Relaxed structures: Pnma Sr2Si(001) on Pmc21 AlInN2(010) [wurtzite (10-10)]

2 cells of Sr2Si(001) on 5 of AlInN2(010), with [010] along [001]; the film is strained by +4.8% and +1.6% in the plane and −2.3% along its normal. The learned potential PET-MAD placed the film on the substrate, for up to three pairs of terminations. DFT then relaxed up to 6 Å on each side of the interface, with the rest of the substrate held and the rest of the film rigid, and the same atoms of each slab alone.

The interface (40 Al, 40 In, 80 N, 20 Si and 40 Sr atoms), relaxed in r2SCAN+rVV10:
220
Lattice="0 5.3682 0 -16.4402 0 0 0 0 60.48" pbc="T T F"
N -13.153 3.134 7.743
N -9.864 3.134 7.743
N -6.577 3.134 7.743
N -3.288 3.134 7.743
N 0 3.134 7.743
In -13.154 5.17 7.902
In -9.866 5.17 7.902
In -6.578 5.17 7.902
In -3.29 5.17 7.902
In -0.002 5.17 7.902
Al -14.796 2.661 8.526
Al -11.508 2.661 8.526
Al -8.22 2.661 8.526
Al -4.932 2.661 8.526
Al -1.644 2.661 8.526
N -14.798 0.783 8.766
N -11.51 0.783 8.766
N -8.222 0.783 8.766
N -4.934 0.783 8.766
N -1.646 0.783 8.766
N -14.797 3.475 10.291
N -11.509 3.475 10.291
N -8.221 3.475 10.291
N -4.933 3.475 10.291
N -1.645 3.475 10.291
Al -14.796 5.346 10.506
Al -11.508 5.346 10.506
Al -8.22 5.346 10.506
Al -4.932 5.346 10.506
Al -1.644 5.346 10.506
N -13.153 0.509 11.322
N -9.865 0.509 11.322
N -6.577 0.509 11.322
N -3.289 0.509 11.322
N -0.001 0.509 11.322
In -13.153 2.694 11.386
In -9.865 2.694 11.386
In -6.577 2.694 11.386
In -3.289 2.694 11.386
In -0.001 2.694 11.386
In -13.152 5.364 13.416
In -9.864 5.364 13.416
In -6.576 5.364 13.416
In -3.288 5.364 13.416
In 0 5.364 13.416
N -13.152 3.183 13.496
N -9.864 3.183 13.496
N -6.576 3.183 13.496
N -3.288 3.183 13.496
N 0 3.183 13.496
Al -14.796 2.673 14.36
Al -11.508 2.673 14.36
Al -8.22 2.673 14.36
Al -4.932 2.673 14.36
Al -1.644 2.673 14.36
N -14.796 0.796 14.512
N -11.508 0.796 14.512
N -8.22 0.796 14.512
N -4.932 0.796 14.512
N -1.644 0.796 14.512
N -14.796 3.481 16.056
N -11.508 3.481 16.056
N -8.22 3.481 16.056
N -4.932 3.481 16.056
N -1.644 3.481 16.056
Al -14.796 5.357 16.208
Al -11.508 5.357 16.208
Al -8.22 5.357 16.208
Al -4.932 5.357 16.208
Al -1.644 5.357 16.208
N -13.152 0.499 17.072
N -9.864 0.499 17.072
N -6.576 0.499 17.072
N -3.288 0.499 17.072
N 0 0.499 17.072
In -13.152 2.68 17.151
In -9.864 2.68 17.151
In -6.576 2.68 17.151
In -3.288 2.68 17.151
In 0 2.68 17.151
In -13.152 5.364 19.179
In -9.864 5.364 19.179
In -6.576 5.364 19.179
In -3.288 5.364 19.179
In 0 5.364 19.179
N -13.152 3.183 19.258
N -9.864 3.183 19.258
N -6.576 3.183 19.258
N -3.288 3.183 19.258
N 0 3.183 19.258
Al -14.796 2.673 20.122
Al -11.508 2.673 20.122
Al -8.22 2.673 20.122
Al -4.932 2.673 20.122
Al -1.644 2.673 20.122
N -14.796 0.796 20.274
N -11.508 0.796 20.274
N -8.22 0.796 20.274
N -4.932 0.796 20.274
N -1.644 0.796 20.274
N -14.796 3.481 21.818
N -11.508 3.481 21.818
N -8.22 3.481 21.818
N -4.932 3.481 21.818
N -1.644 3.481 21.818
Al -14.796 5.357 21.97
Al -11.508 5.357 21.97
Al -8.22 5.357 21.97
Al -4.932 5.357 21.97
Al -1.644 5.357 21.97
N -13.152 0.499 22.834
N -9.864 0.499 22.834
N -6.576 0.499 22.834
N -3.288 0.499 22.834
N 0 0.499 22.834
In -13.152 2.68 22.913
In -9.864 2.68 22.913
In -6.576 2.68 22.913
In -3.288 2.68 22.913
In 0 2.68 22.913
In -9.843 0.004 24.944
In -3.272 5.348 24.919
In -13.144 5.361 24.934
In -6.567 5.363 24.938
In -0.006 5.361 24.922
N -13.146 3.18 25.043
N -9.846 3.193 25.007
N -6.547 3.185 25.018
N -3.276 3.177 25.042
N -0.011 3.186 25.018
Al -14.824 2.667 25.865
Al -11.458 2.668 25.866
Al -8.197 2.672 25.879
Al -4.929 2.661 25.909
Al -1.636 2.658 25.912
N -14.802 0.792 26.008
N -11.512 0.795 26.015
N -8.202 0.799 26.007
N -4.895 0.784 25.998
N -1.64 0.78 26.026
N -8.196 3.498 27.543
N -1.612 3.446 27.63
N -14.834 3.466 27.591
N -11.436 3.478 27.606
Al -11.467 0.007 27.729
Al -8.184 0.012 27.743
N -4.942 3.456 27.656
Al -1.612 5.336 27.704
Al -14.861 5.355 27.693
Al -4.915 5.363 27.683
In -13.126 2.569 28.418
N -9.855 0.533 28.548
N -6.522 0.507 28.546
N -13.157 0.457 28.606
N -3.283 0.429 28.71
N 0 0.461 28.658
In -3.276 2.639 28.721
In -9.748 2.712 28.785
In -6.663 2.654 28.785
In -16.421 2.678 28.883
Sr -14.302 0.136 30.723
Sr -1.647 0.198 30.673
Sr -5.449 5.347 30.66
Sr -10.121 0.203 30.892
Si -8.172 2.942 31.272
Si -16.367 2.896 31.587
Si -12.408 0.224 33.513
Sr -7.444 0.283 33.473
Sr -2.566 2.885 33.458
Sr -15.747 0.233 33.59
Si -4.232 0.205 33.609
Sr -10.603 2.914 33.668
Sr -13.991 2.916 35.58
Sr -5.769 2.938 35.627
Si -16.201 0.206 36.426
Si -7.981 0.206 36.426
Sr -11.231 0.237 36.555
Sr -3.011 0.237 36.555
Sr -8.735 2.892 38.069
Sr -0.515 2.892 38.069
Si -11.988 2.926 38.2
Si -3.768 2.926 38.2
Sr -14.233 0.205 38.952
Sr -6.013 0.205 38.952
Sr -10.118 0.194 40.344
Sr -1.898 0.194 40.344
Si -16.093 2.918 41.093
Si -7.873 2.918 41.093
Sr -12.842 2.893 41.225
Sr -4.622 2.893 41.225
Sr -15.341 0.235 42.743
Sr -7.121 0.235 42.743
Si -12.089 0.205 42.872
Si -3.869 0.205 42.872
Sr -9.848 2.923 43.624
Sr -1.627 2.923 43.624
Sr -13.956 2.927 45.015
Sr -5.736 2.927 45.015
Si -16.201 0.206 45.769
Si -7.981 0.206 45.769
Sr -11.231 0.237 45.898
Sr -3.011 0.237 45.898
Sr -8.735 2.892 47.412
Sr -0.515 2.892 47.412
Si -11.988 2.926 47.543
Si -3.768 2.926 47.543
Sr -14.165 0.216 48.287
Sr -5.945 0.216 48.287
Sr -10.005 0.197 49.709
Sr -1.784 0.197 49.709
Sr -12.946 2.893 50.532
Sr -4.726 2.893 50.532
Si -16.15 2.889 50.563
Si -7.93 2.889 50.563
Si -12.005 0.209 52.049
Si -3.785 0.209 52.049
Sr -15.111 0.202 52.257
Sr -6.891 0.202 52.257
Sr -10.304 2.888 52.805
Sr -2.084 2.888 52.805

The strained slab of Pnma Sr2Si(001) alone (20 Si and 40 Sr atoms), relaxed in r2SCAN+rVV10:
60
Lattice="0 5.3682 0 -16.4402 0 0 0 0 35.84" pbc="T T F"
Sr -9.525 0.213 7.096
Sr -1.305 0.213 7.098
Sr -12.941 2.896 7.661
Sr -4.722 2.897 7.662
Si -16.077 2.895 7.875
Si -7.859 2.894 7.874
Si -11.912 0.215 9.332
Si -3.692 0.215 9.333
Sr -15.117 0.209 9.378
Sr -6.898 0.208 9.378
Sr -9.844 2.9 10.209
Sr -1.623 2.901 10.21
Sr -13.913 2.887 11.628
Sr -5.693 2.887 11.628
Si -16.095 0.181 12.364
Si -7.874 0.181 12.364
Sr -11.125 0.212 12.493
Sr -2.905 0.212 12.493
Sr -8.629 2.867 14.006
Sr -0.409 2.867 14.006
Si -11.882 2.901 14.137
Si -3.662 2.901 14.137
Sr -14.127 0.18 14.89
Sr -5.907 0.18 14.89
Sr -10.012 0.169 16.282
Sr -1.792 0.169 16.282
Si -15.987 2.893 17.031
Si -7.767 2.893 17.031
Sr -12.736 2.868 17.163
Sr -4.516 2.868 17.163
Sr -15.235 0.211 18.681
Sr -7.015 0.211 18.681
Si -11.983 0.181 18.81
Si -3.763 0.181 18.81
Sr -9.742 2.898 19.562
Sr -1.521 2.898 19.562
Sr -13.85 2.902 20.953
Sr -5.63 2.902 20.953
Si -16.095 0.181 21.707
Si -7.874 0.181 21.707
Sr -11.125 0.212 21.836
Sr -2.905 0.212 21.836
Sr -8.629 2.867 23.349
Sr -0.409 2.867 23.349
Si -11.882 2.901 23.48
Si -3.662 2.901 23.48
Sr -14.059 0.192 24.224
Sr -5.839 0.192 24.224
Sr -9.899 0.172 25.647
Sr -1.678 0.172 25.647
Si -16.044 2.864 26.501
Sr -12.84 2.868 26.47
Si -7.824 2.864 26.501
Sr -4.62 2.868 26.47
Si -11.899 0.185 27.987
Si -3.679 0.185 27.987
Sr -15.005 0.178 28.195
Sr -6.785 0.178 28.195
Sr -10.198 2.864 28.743
Sr -1.978 2.864 28.743
